Relaxed point defects in SrGeP2O8 (C2/c)

Each is one defect in a periodic cell, named by the atoms that it adds and removes. Nearby atoms may have rearranged, and its site needn't be the most stable one. Unless it was free, the lattice is the bulk crystal's, which may come from another functional.

S in place of one P atom (Ge10O80P19SSr10, charge -1), loosely relaxed in r2SCAN:
120
Lattice="-8.1205 7.615 0.0129 4.7595 7.615 7.1341 3.3609 10.1534 -7.147" pbc="T T T"
O 0.376 12.531 -6.455
S -3.212 17.996 -5.99
O -1.79 13.888 -5.67
P 0.168 11.38 -5.438
Sr 2.457 8.552 -5.326
Sr 2.73 13.461 -5.278
P -3.249 13.911 -5.254
O -1.299 11.358 -5.044
O -1.261 16.41 -5.015
O -3.558 12.564 -4.531
O -3.577 17.613 -4.498
O 1.201 16.714 -4.361
O 1.165 11.533 -4.325
O -3.435 15.047 -4.217
O 4.543 12.651 -4.12
Ge -2.382 11.428 -3.572
Ge 5.613 13.878 -3.584
Ge -2.373 16.502 -3.548
O -1.285 7.768 -2.883
O -1.323 12.851 -2.889
O -1.313 17.912 -2.887
O 2.151 8.761 -2.776
O -5.948 11.333 -2.815
O 2.139 13.913 -2.713
O -1.188 10.28 -2.645
O -1.2 15.347 -2.598
O -1.181 20.429 -2.581
O -3.475 11.524 -2.106
O -3.487 16.593 -2.1
O 4.648 14.16 -1.971
P -1.482 8.951 -1.889
P -1.515 14.008 -1.868
P -1.501 19.09 -1.884
Sr 0.845 6.634 -1.76
Sr 0.871 11.734 -1.796
Sr 0.858 16.779 -1.803
P 3.178 8.939 -1.69
P -4.94 11.486 -1.707
P 3.197 19.12 -1.677
P 3.184 14.052 -1.637
O -2.941 8.985 -1.481
O -2.973 14.049 -1.452
O 5.141 16.645 -1.452
O -2.955 19.125 -1.446
O -5.205 7.77 -1.118
O 2.876 10.273 -0.947
O -5.249 12.812 -0.95
O 2.838 15.372 -0.855
O 2.903 20.465 -0.943
O -0.421 3.655 -0.798
O -0.468 8.806 -0.79
O -0.499 13.823 -0.774
O -0.483 18.877 -0.783
O -0.513 23.928 -0.8
O 2.999 7.773 -0.68
O -5.139 10.304 -0.724
O 2.979 12.846 -0.657
O 2.997 17.958 -0.662
Ge -4.02 3.825 0.037
Ge -4.065 8.885 -0.04
Ge 4.064 11.436 -0.019
Ge -4.073 13.956 0.019
Ge 4.055 16.517 0.009
O -3.016 7.443 0.639
O 0.406 1.081 0.68
O 0.504 6.592 0.748
O -3.012 12.529 0.677
O 5.131 15.096 0.701
O -2.99 17.618 0.675
O 0.505 11.549 0.786
O 0.497 16.616 0.793
O 0.486 21.701 0.791
O 5.25 12.583 0.944
O -2.846 4.957 0.997
O -2.938 10.015 0.953
O -2.877 15.111 0.95
O 5.237 17.652 0.971
O -5.315 8.747 1.326
O 2.95 6.289 1.461
O 2.986 11.336 1.465
O 2.976 16.443 1.501
P -3.161 6.307 1.696
P -3.234 11.365 1.7
P 4.947 13.914 1.688
P -3.172 16.452 1.683
Sr -0.821 18.768 1.742
Sr -0.847 8.656 1.795
Sr -0.84 13.651 1.77
P 1.481 6.35 1.872
P 1.527 11.379 1.879
P 1.51 16.454 1.893
O 3.501 8.812 2.115
O -4.671 11.347 2.119
O 3.486 13.877 2.1
O 1.132 5.067 2.623
O 1.217 10.058 2.632
O 1.213 15.116 2.635
O -2.168 11.514 2.759
O 5.959 14.074 2.79
O -2.131 16.62 2.761
O 1.307 7.53 2.881
O 1.339 12.55 2.884
O 1.301 17.62 2.902
Ge 2.387 8.883 3.578
Ge 2.407 13.959 3.567
O 3.458 10.308 4.243
O -4.746 12.831 4.235
O -1.145 13.745 4.314
O -1.186 8.802 4.378
O 3.562 7.718 4.515
O 3.597 12.803 4.52
O 1.294 9.003 5.048
O 1.329 14.017 5.028
P 3.228 6.364 5.241
Sr -2.51 16.805 5.245
P 3.295 11.468 5.27
Sr -2.559 11.694 5.34
P -0.14 13.985 5.408
O 1.845 11.519 5.708
O -0.32 12.886 6.487

S in place of one P atom (Ge10O80P19SSr10, atomic moments summing to 0.9 μB), loosely relaxed in r2SCAN:
120
Lattice="-8.1205 7.615 0.0129 4.7595 7.615 7.1341 3.3609 10.1534 -7.147" pbc="T T T"
O 0.361 12.575 -6.457
O -1.799 13.89 -5.689
Sr 2.498 8.551 -5.375
P 0.181 11.408 -5.444
S -3.373 18.856 -5.407
P -3.256 13.909 -5.263
Sr 2.394 13.913 -5.232
O -1.303 16.431 -5.052
O -1.284 11.363 -5.04
O 4.305 12.363 -4.608
O -3.582 17.605 -4.584
O -3.556 12.581 -4.509
O 1.195 16.532 -4.384
O 1.191 11.603 -4.347
O -3.438 15.079 -4.249
Ge -2.38 11.421 -3.574
Ge -2.347 16.468 -3.552
O -1.277 7.752 -2.861
O -1.314 12.833 -2.884
O -1.324 17.912 -2.926
O 2.159 8.774 -2.805
O -5.952 11.301 -2.78
O 2.114 13.911 -2.698
O -1.195 10.265 -2.649
O -1.18 15.328 -2.627
O -1.037 20.368 -2.49
O -3.473 11.5 -2.095
O -3.482 16.605 -2.135
O 4.604 14.08 -2
P -1.486 8.942 -1.882
P -1.507 13.996 -1.875
Sr 0.858 6.63 -1.778
Sr 0.843 11.69 -1.768
Sr 0.853 16.728 -1.757
P -1.466 19.04 -1.845
P 3.182 8.94 -1.715
P -4.933 11.471 -1.686
P 3.182 19.067 -1.69
P 3.156 14.036 -1.612
O -2.952 8.96 -1.482
O -2.97 14.059 -1.482
O -2.949 19.131 -1.48
O 5.156 16.592 -1.444
O 2.885 10.271 -0.966
O 2.857 20.415 -0.97
O -5.21 7.73 -0.918
O -5.234 12.8 -0.937
O -0.471 8.818 -0.781
O -0.491 13.833 -0.78
O 2.846 15.357 -0.837
O -0.505 3.644 -0.727
O 3.008 7.768 -0.712
O -5.136 10.289 -0.685
O 2.998 17.925 -0.652
O -0.522 18.705 -0.718
O -0.493 23.978 -0.749
O 2.948 12.827 -0.646
Ge -4.047 8.907 -0.019
Ge 4.066 11.432 -0.025
Ge -4.055 13.962 0.003
Ge 4.067 16.514 0.034
O -7.554 8.576 0.555
O -2.944 12.567 0.648
O -3.007 7.529 0.741
O 5.136 15.095 0.717
O -3.004 17.62 0.663
O 0.485 6.584 0.751
O 0.498 11.544 0.804
O 0.512 16.558 0.811
O 0.479 21.684 0.782
O -2.927 5.012 0.866
O -2.882 10.042 0.918
O 5.248 12.582 0.924
O -2.879 15.122 0.932
O 5.255 17.68 0.962
O 2.951 6.285 1.441
O -5.28 8.813 1.48
O 2.982 11.328 1.464
O 2.997 16.437 1.526
P -3.205 6.307 1.677
P -3.161 11.398 1.66
P 4.953 13.901 1.696
P -3.178 16.457 1.672
Sr -0.819 8.675 1.793
Sr -0.809 13.716 1.77
Sr -0.832 18.757 1.773
P 1.486 6.346 1.857
P 1.528 11.381 1.89
P 1.528 16.439 1.91
O -4.61 11.375 2.048
O 3.502 8.8 2.124
O 3.499 13.862 2.129
O 1.13 5.038 2.589
O 1.22 10.056 2.649
O -2.12 11.544 2.742
O 1.235 15.117 2.678
O -2.127 16.626 2.741
O 5.983 14.047 2.784
O 1.327 7.504 2.89
O 1.339 12.552 2.898
O 1.303 17.628 2.892
Ge 2.39 8.893 3.587
Ge -5.712 11.466 3.622
Ge 2.409 13.949 3.599
O 3.47 10.308 4.255
O -4.644 12.896 4.265
O -1.176 13.911 4.342
O -1.19 8.71 4.362
O 3.562 7.757 4.56
O 3.583 12.8 4.564
O 1.281 8.967 5.051
O 1.306 14.032 5.064
Sr -2.47 16.752 5.228
P 3.258 6.411 5.29
P 3.264 11.453 5.29
Sr -2.515 11.741 5.325
P -0.161 14.019 5.448
O 1.788 11.488 5.654
O -0.394 12.833 6.425
Ge 0.676 11.414 7.105

S in place of one P atom (Ge20O160P39SSr20, charge +1), relaxed in r2SCAN:
240
Lattice="4.7595 -12.6917 7.1341 4.7595 12.6917 7.1341 -6.7218 0 14.2939" pbc="T T T"
O 1.181 -0.058 2.579
O 1.311 -2.65 2.877
O 1.285 2.339 2.861
Ge 2.385 -6.353 3.577
O 1.275 -1.161 5.006
O 1.283 3.863 5.021
P 3.242 1.316 5.247
P 3.255 -8.849 5.264
P 3.266 -3.78 5.277
P 3.27 6.421 5.279
P -0.186 -1.216 5.44
O 1.803 -3.714 5.671
O 1.784 1.352 5.661
O 1.805 6.419 5.672
O -0.481 0.115 6.192
O -0.362 -2.388 6.441
O -0.373 2.685 6.453
Ge 0.696 -3.803 7.141
Ge 0.694 1.271 7.143
O 1.77 -5.205 7.83
O 1.765 -0.141 7.814
O 1.767 4.935 7.817
O 5.229 -6.26 7.942
O 5.244 -1.151 7.918
O 5.244 3.929 7.922
O 5.239 9.008 7.934
O 1.86 -7.708 8.061
O 1.872 -2.641 8.073
O 1.873 2.432 8.071
O 1.874 7.504 8.081
O -0.404 -3.874 8.606
O -0.401 1.193 8.607
P 1.564 -6.381 8.824
P 1.57 -1.31 8.825
P 1.572 3.765 8.825
P 1.56 8.833 8.829
Sr 3.847 -9.027 8.945
Sr 3.916 -4.056 8.935
Sr 3.921 1.013 8.927
Sr 3.921 6.086 8.933
Sr 3.866 11.096 8.928
P -1.86 1.229 9.026
O 0.108 -6.411 9.244
O 0.11 -1.343 9.238
O 0.111 3.732 9.238
O 5.971 -7.736 9.782
O 5.964 -2.643 9.762
O -2.159 -0.102 9.78
O 5.967 2.436 9.763
O 5.97 7.526 9.786
O 2.624 -11.288 9.907
O 2.599 -6.246 9.912
O 2.594 -1.148 9.914
O 2.595 3.925 9.916
O 2.584 8.995 9.922
O 6.075 -5.223 10.026
O -2.057 -2.674 10.034
O 6.072 -0.139 10.016
O -2.051 2.401 10.031
O 6.072 4.941 10.017
Ge -0.985 -6.34 10.716
Ge 7.141 -3.791 10.705
Ge -0.982 -1.267 10.71
Ge 7.139 1.271 10.699
Ge -0.98 3.814 10.709
O 0.085 -4.926 11.398
O 0.099 0.144 11.386
O 0.086 5.221 11.4
O 3.563 -8.997 11.485
O 3.559 -3.921 11.495
O 3.559 1.148 11.491
O 3.562 6.238 11.491
O 3.557 11.314 11.479
O 0.197 -7.499 11.648
O 0.208 2.652 11.639
O 0.193 -2.421 11.654
O 0.188 7.724 11.652
O 6.043 -3.728 12.172
O -2.08 -1.172 12.188
O 6.042 1.35 12.169
O -2.073 3.88 12.191
O 6.046 6.429 12.176
P -0.103 -8.831 12.401
P -0.107 -3.755 12.403
P 8.016 -1.212 12.4
P -0.085 1.319 12.383
P -0.109 6.393 12.404
Sr 2.226 -11.163 12.491
Sr 2.23 -6.077 12.497
Sr 2.248 -1.015 12.495
Sr 2.243 4.076 12.496
Sr 2.226 9.139 12.501
P 4.579 -8.838 12.583
P 4.583 -3.759 12.587
P -3.537 -1.215 12.609
P 4.582 1.314 12.582
P 4.583 6.395 12.586
O -1.567 -3.715 12.821
O 6.556 -1.187 12.812
O -1.553 1.355 12.788
O 6.553 3.885 12.804
O -1.569 6.418 12.822
O 4.292 -7.502 13.322
O 4.283 -2.428 13.339
O 4.275 2.647 13.331
O 4.284 7.73 13.334
O -3.841 0.119 13.381
O 0.924 -8.99 13.491
O 0.915 -3.914 13.496
O 0.917 1.157 13.492
O 0.914 6.232 13.496
O 0.92 11.309 13.492
O 4.391 -4.934 13.588
O -3.734 -2.388 13.606
O 4.388 0.146 13.592
O -3.732 2.677 13.62
O 4.383 5.223 13.588
Ge -2.636 1.279 14.237
Ge 5.458 -6.342 14.277
Ge -2.663 -3.809 14.286
Ge 5.455 -1.261 14.277
Ge 5.448 3.806 14.266
O -1.591 -5.207 14.981
O 6.52 -2.685 14.959
O -1.621 -0.121 14.976
O 6.532 2.407 14.958
O -1.608 4.923 14.976
O 1.877 -11.301 15.067
O 1.875 -6.233 15.068
O 1.875 -1.146 15.071
O -6.16 1.397 15.089
O 1.871 3.923 15.073
O 1.874 9.008 15.069
O -1.485 -7.713 15.224
O -1.499 -2.628 15.227
O 6.644 -0.104 15.216
O -1.519 2.414 15.241
O -1.485 7.503 15.234
O 4.357 -6.429 15.74
O 4.361 -1.345 15.746
O 4.359 3.735 15.74
O -3.755 -3.871 15.763
O -3.816 1.204 15.796
P -1.784 -6.385 15.981
P -1.801 -1.302 15.977
P 6.345 1.233 15.962
P -1.804 3.76 15.981
P -1.783 8.842 15.98
Sr 0.561 -9.13 16.054
Sr 0.561 -4.063 16.07
Sr 0.575 1.019 16.07
Sr 0.563 6.089 16.07
Sr 0.557 11.169 16.062
P 2.899 -6.389 16.16
P 2.901 -1.308 16.161
S -5.224 1.23 16.181
P 2.9 3.767 16.16
P 2.897 8.846 16.161
O -3.244 -6.417 16.4
O 4.862 -3.892 16.377
O -3.271 -1.321 16.387
O 4.889 1.197 16.386
O -3.272 3.714 16.396
O 2.598 -7.72 16.916
O 2.598 -2.639 16.913
O 2.603 2.434 16.912
O 2.599 7.514 16.912
O -0.751 -11.302 17.049
O -0.761 -6.225 17.073
O -0.789 -1.128 17.071
O -0.788 3.908 17.076
O -0.761 9.004 17.073
O 2.705 -5.216 17.163
O 2.709 -0.133 17.163
O 2.705 4.94 17.163
Ge 3.784 1.275 17.849
Ge 3.771 -3.802 17.851
Ge -4.299 -1.319 17.897
Ge -4.298 3.879 17.898
O 4.849 -2.396 18.532
O -3.291 0.15 18.521
O 4.853 2.687 18.533
O -3.265 -4.94 18.557
O 0.192 -3.921 18.646
O 0.205 1.159 18.641
O -3.234 5.247 18.561
O 0.197 6.233 18.645
O 0.205 -9.012 18.651
O 0.191 11.344 18.657
O -3.157 -7.51 18.819
O -3.132 -2.443 18.819
O 4.958 0.109 18.784
O -3.175 2.648 18.783
O -3.161 7.744 18.812
O 2.677 -3.732 19.321
O 2.689 1.354 19.318
O 2.68 6.436 19.32
Sr -1.094 -11.161 19.539
P 4.654 -1.223 19.535
Sr -1.116 -6.089 19.644
Sr -1.096 -0.99 19.649
Sr -1.12 9.158 19.644
P 1.228 -8.837 19.739
P 1.218 -3.76 19.736
P 1.23 1.32 19.732
Sr -1.1 4.069 19.657
P 1.221 6.397 19.735
O 3.194 -1.191 19.951
O 3.198 3.897 19.952
O 0.92 -7.511 20.493
O 0.919 -2.43 20.489
O 0.925 2.652 20.482
O 0.916 7.73 20.486
O -2.453 1.152 20.623
O -2.45 -9.031 20.656
O 1.022 -4.935 20.742
O -2.442 -3.942 20.666
O 1.031 0.148 20.736
O 1.028 5.226 20.741
O -2.433 6.255 20.663
O -2.444 11.327 20.657
Ge 2.096 -6.336 21.423
Ge 2.1 -1.267 21.42
Ge 2.102 3.814 21.42
O 3.167 -2.682 22.106
O 3.171 2.401 22.097
O 3.279 -0.105 22.353
O 0.999 -6.433 22.895
O 1.006 -1.345 22.891
O 1.006 3.735 22.891
P 2.975 1.228 23.097
P -0.457 -6.393 23.317
P -0.454 -1.31 23.304
P -0.453 3.767 23.306
P -0.454 8.845 23.312
O 1.517 -3.888 23.534
O 1.521 1.194 23.527
O 1.493 -2.387 25.694
O 1.492 2.681 25.676
O 1.598 0.115 25.936

S in place of one P atom (Ge10O80P19SSr10, charge +1), loosely relaxed in HSE06:
120
Lattice="-8.1205 7.615 0.0129 4.7595 7.615 7.1341 3.3609 10.1534 -7.147" pbc="T T T"
O 0.364 12.562 -6.448
O -1.803 13.892 -5.687
P 0.19 11.385 -5.45
Sr 2.466 8.537 -5.347
Sr 2.445 13.809 -5.336
P -3.253 13.916 -5.259
S -3.26 18.998 -5.255
O -1.262 11.349 -5.02
O -1.306 16.446 -5.028
O -3.566 17.719 -4.563
O -3.539 12.598 -4.492
O 1.221 11.559 -4.373
O 1.175 16.61 -4.366
O 4.659 12.485 -4.299
O -3.44 15.114 -4.275
Ge -2.369 11.417 -3.568
Ge -2.34 16.449 -3.533
O -1.304 7.752 -2.882
O -1.306 12.828 -2.867
O -1.334 17.914 -2.897
O 2.16 8.759 -2.801
O -5.938 11.283 -2.776
O 2.168 13.854 -2.795
O -1.19 10.257 -2.628
O -1.183 15.323 -2.603
O -1.221 20.413 -2.635
O -3.468 11.492 -2.102
O 4.64 14.019 -2.143
O -3.492 16.598 -2.146
P -1.481 8.925 -1.888
P -1.492 13.986 -1.857
P -1.515 19.081 -1.883
Sr 0.837 6.602 -1.786
Sr 0.844 11.688 -1.78
Sr 0.862 16.781 -1.768
P 3.177 8.929 -1.712
P -4.922 11.465 -1.687
P 3.185 14.008 -1.702
P 3.191 19.078 -1.699
O -2.942 8.963 -1.477
O -2.95 14.04 -1.452
O 5.18 16.571 -1.451
O -2.966 19.114 -1.463
O 2.884 10.259 -0.969
O 2.908 15.34 -0.96
O 2.887 20.41 -0.955
O -5.233 7.731 -0.911
O -5.226 12.793 -0.945
O -0.492 3.661 -0.771
O -0.481 8.757 -0.783
O -0.48 13.823 -0.766
O -0.489 18.916 -0.803
O -0.47 24.03 -0.751
O 3.008 7.757 -0.714
O -5.118 10.291 -0.676
O 3 12.837 -0.708
O 3.01 17.912 -0.693
Ge -4.036 8.893 -0.046
Ge 4.052 11.417 -0.013
Ge -4.06 13.959 0
Ge 4.067 16.501 0.002
O -3.03 7.5 0.713
O -3.018 12.532 0.698
O 5.117 15.073 0.689
O -3.011 17.61 0.671
O 0.56 1.397 0.803
O 0.465 6.432 0.803
O 0.471 11.533 0.791
O 0.494 16.617 0.782
O 0.477 21.683 0.794
O -2.921 4.994 0.935
O 5.226 12.57 0.928
O -2.892 15.11 0.944
O 5.243 17.665 0.94
O -2.927 10.028 0.963
O 2.949 6.256 1.439
O 2.947 11.335 1.438
O -5.225 8.819 1.498
O 2.966 16.417 1.453
P -3.208 6.314 1.694
P -3.203 11.371 1.703
P 4.926 13.894 1.682
P -3.189 16.447 1.678
Sr -0.827 8.625 1.791
Sr -0.833 13.688 1.791
Sr -0.829 18.769 1.77
P 1.503 6.292 1.878
P 1.497 11.372 1.873
P 1.511 16.453 1.875
O 3.485 8.792 2.112
O -4.663 11.327 2.13
O 3.475 13.861 2.11
O 1.224 4.952 2.634
O 1.21 10.037 2.618
O 1.215 15.123 2.624
O -2.188 11.527 2.793
O 5.948 14.055 2.771
O -2.157 16.621 2.756
O 1.325 7.459 2.88
O 1.319 12.54 2.88
O 1.326 17.63 2.87
Ge 2.381 8.89 3.566
Ge -5.695 11.492 3.618
Ge 2.38 13.955 3.569
O 3.441 10.306 4.25
O -4.639 12.861 4.297
O -1.188 8.754 4.359
O -1.209 13.881 4.37
O 3.558 7.742 4.531
O 3.549 12.803 4.536
O 1.284 8.963 5.025
O 1.27 14.054 5.026
Sr -2.491 16.781 5.245
P 3.276 6.42 5.29
P 3.256 11.463 5.267
Sr -2.507 11.689 5.372
P -0.181 14.016 5.453
O 1.8 11.502 5.683
O -0.372 12.838 6.441
Ge 0.689 11.417 7.127

S in place of one P atom (Ge10O80P19SSr10, atomic moments summing to 0.9 μB), loosely relaxed in HSE06:
120
Lattice="-8.1205 7.615 0.0129 4.7595 7.615 7.1341 3.3609 10.1534 -7.147" pbc="T T T"
O 0.352 12.575 -6.448
O -1.804 13.891 -5.701
Sr 2.498 8.542 -5.373
P 0.178 11.409 -5.44
S -3.378 18.846 -5.424
P -3.254 13.909 -5.263
Sr 2.391 13.913 -5.228
O -1.279 11.363 -5.025
O -1.295 16.427 -5.036
O 4.288 12.343 -4.644
O -3.566 17.599 -4.615
O -3.545 12.581 -4.514
O 1.196 16.538 -4.382
O 1.183 11.61 -4.346
O -3.43 15.077 -4.255
Ge -2.379 11.42 -3.571
Ge -2.345 16.466 -3.551
O -1.317 12.83 -2.869
O -1.333 17.911 -2.92
O -1.281 7.75 -2.846
O 2.159 8.773 -2.803
O -5.948 11.299 -2.777
O 2.12 13.911 -2.698
O -1.205 10.262 -2.637
O -1.189 15.325 -2.617
O -1.042 20.364 -2.487
O -3.49 16.608 -2.154
O -3.478 11.502 -2.105
O 4.599 14.085 -2.007
P -1.487 8.941 -1.874
P -1.506 13.995 -1.868
Sr 0.858 6.638 -1.779
Sr 0.843 11.693 -1.773
Sr 0.852 16.735 -1.756
P -1.47 19.04 -1.846
P 3.183 8.941 -1.719
P -4.932 11.473 -1.687
P 3.185 19.068 -1.691
P 3.156 14.038 -1.611
O -2.947 8.957 -1.466
O -2.963 14.058 -1.467
O -2.946 19.133 -1.47
O 5.163 16.593 -1.427
O 2.892 10.27 -0.973
O 2.867 20.413 -0.974
O -5.197 7.728 -0.925
O -5.229 12.798 -0.941
O -0.475 8.818 -0.777
O -0.492 13.834 -0.776
O 2.85 15.356 -0.837
O -0.505 3.645 -0.723
O 3.016 7.769 -0.722
O -5.128 10.291 -0.692
O 2.952 12.826 -0.656
O 3.006 17.926 -0.659
O -0.531 18.696 -0.723
O -0.494 23.972 -0.75
Ge -4.05 8.908 -0.018
Ge 4.066 11.434 -0.027
Ge -4.056 13.963 0.004
Ge 4.066 16.515 0.037
O -7.535 8.549 0.536
O 0.486 6.588 0.748
O -2.951 12.567 0.654
O 5.128 15.097 0.731
O -3.012 17.62 0.67
O -3.018 7.534 0.757
O 0.502 11.549 0.802
O 0.517 16.556 0.813
O 0.48 21.681 0.788
O -2.932 5.017 0.876
O -2.892 10.044 0.92
O 5.24 12.585 0.927
O -2.885 15.124 0.937
O 5.248 17.684 0.969
O 2.941 6.287 1.426
O 2.978 11.33 1.449
O -5.298 8.815 1.462
O 2.994 16.441 1.52
P -3.204 6.309 1.685
P -3.162 11.398 1.659
P 4.952 13.9 1.7
P -3.178 16.457 1.674
Sr -0.821 8.674 1.793
Sr -0.806 13.708 1.773
Sr -0.83 18.752 1.773
P 1.483 6.349 1.851
P 1.53 11.384 1.884
P 1.53 16.44 1.91
O 3.51 8.801 2.14
O -4.604 11.377 2.061
O 3.506 13.861 2.144
O 1.125 5.045 2.58
O 1.229 10.061 2.639
O -2.118 11.539 2.733
O 1.248 15.12 2.675
O -2.127 16.627 2.737
O 5.982 14.044 2.783
O 1.332 7.513 2.872
O 1.348 12.555 2.886
O 1.308 17.63 2.884
Ge 2.403 3.861 3.607
Ge 2.389 8.896 3.587
Ge 2.412 13.947 3.602
O 3.464 10.308 4.269
O -4.654 12.899 4.272
O -1.173 13.908 4.343
O -1.185 8.71 4.365
O 3.554 7.757 4.57
O 3.577 12.798 4.574
O 1.277 8.969 5.038
O 1.302 14.032 5.052
Sr -2.468 16.76 5.219
P 3.258 6.415 5.297
P 3.266 11.454 5.298
Sr -2.516 11.733 5.33
P -0.159 14.018 5.444
O 1.797 11.488 5.67
O -0.386 12.831 6.413
Ge 0.677 11.415 7.107

S in place of one P atom (Ge10O80P19SSr10, charge -1), loosely relaxed in HSE06:
120
Lattice="-8.1205 7.615 0.0129 4.7595 7.615 7.1341 3.3609 10.1534 -7.147" pbc="T T T"
O 0.368 12.531 -6.445
S -3.194 17.983 -6.008
O -1.794 13.889 -5.682
P 0.168 11.38 -5.434
Sr 2.456 8.544 -5.333
Sr 2.742 13.452 -5.274
P -3.246 13.91 -5.256
O -1.292 11.355 -5.029
O -1.256 16.407 -5.001
O -3.548 12.564 -4.539
O -3.549 17.621 -4.528
O 1.196 16.719 -4.368
O 1.164 11.534 -4.325
O -3.426 15.05 -4.228
O 4.545 12.663 -4.118
Ge -2.382 11.426 -3.571
Ge 5.604 13.88 -3.583
Ge -2.369 16.501 -3.548
O -1.293 7.77 -2.873
O -1.33 12.853 -2.879
O -1.319 17.915 -2.88
O 2.158 8.762 -2.78
O -5.945 11.334 -2.814
O 2.138 13.913 -2.707
O -1.199 10.279 -2.632
O -1.207 15.348 -2.585
O -1.189 20.429 -2.573
O -3.481 11.526 -2.116
O -3.492 16.597 -2.118
O 4.643 14.162 -1.979
P -1.487 8.95 -1.883
P -1.515 14.008 -1.863
P -1.502 19.092 -1.881
Sr 0.843 6.644 -1.759
Sr 0.872 11.745 -1.799
Sr 0.86 16.791 -1.801
P 3.181 8.941 -1.695
P -4.94 11.488 -1.709
P 3.198 19.122 -1.679
P 3.185 14.051 -1.638
O -2.94 8.983 -1.466
O -2.967 14.049 -1.438
O 5.143 16.64 -1.44
O -2.95 19.122 -1.434
O -5.198 7.764 -1.125
O 2.883 10.272 -0.955
O -5.243 12.811 -0.953
O 2.843 15.368 -0.86
O 2.911 20.464 -0.949
O -0.421 3.658 -0.796
O -0.476 8.804 -0.786
O -0.502 13.821 -0.771
O -0.487 18.876 -0.784
O -0.519 23.919 -0.805
O 3.009 7.775 -0.692
O -5.134 10.304 -0.733
O 2.987 12.846 -0.664
O 3.004 17.959 -0.671
Ge -4.019 3.824 0.037
Ge -4.073 8.883 -0.039
Ge 4.065 11.435 -0.018
Ge -4.073 13.957 0.019
Ge 4.052 16.517 0.01
O -3.033 7.444 0.646
O 0.432 1.07 0.685
O 0.507 6.601 0.748
O -3.024 12.528 0.689
O 5.122 15.094 0.709
O -2.997 17.616 0.684
O 0.507 11.548 0.785
O 0.503 16.619 0.79
O 0.491 21.7 0.792
O 5.245 12.584 0.947
O -2.855 4.959 1.002
O -2.954 10.015 0.959
O -2.882 15.112 0.956
O 5.229 17.654 0.975
O -5.324 8.741 1.317
O 2.945 6.294 1.448
O 2.98 11.336 1.451
O 2.972 16.444 1.491
P -3.166 6.307 1.695
P -3.241 11.362 1.702
P 4.945 13.911 1.689
P -3.173 16.451 1.686
Sr -0.819 18.757 1.742
Sr -0.851 8.652 1.793
Sr -0.842 13.636 1.771
P 1.482 6.356 1.867
P 1.527 11.38 1.874
P 1.512 16.453 1.889
O 3.508 8.811 2.13
O -4.671 11.348 2.135
O 3.492 13.874 2.11
O 1.136 5.077 2.615
O 1.225 10.061 2.625
O 1.221 15.115 2.624
O -2.175 11.507 2.756
O 5.958 14.076 2.785
O -2.134 16.619 2.761
O 1.315 7.537 2.869
O 1.345 12.551 2.872
O 1.307 17.619 2.893
Ge 2.387 8.886 3.58
Ge 2.409 13.96 3.565
O -4.756 12.831 4.241
O 3.453 10.31 4.255
O -1.139 13.734 4.317
O -1.183 8.801 4.38
O 3.551 7.717 4.526
O 3.59 12.803 4.529
O 1.288 9.004 5.036
O 1.326 14.017 5.015
P 3.223 6.363 5.243
Sr -2.512 16.816 5.248
P 3.297 11.471 5.276
Sr -2.563 11.696 5.339
P -0.137 13.981 5.405
O 1.853 11.518 5.723
O -0.31 12.884 6.48
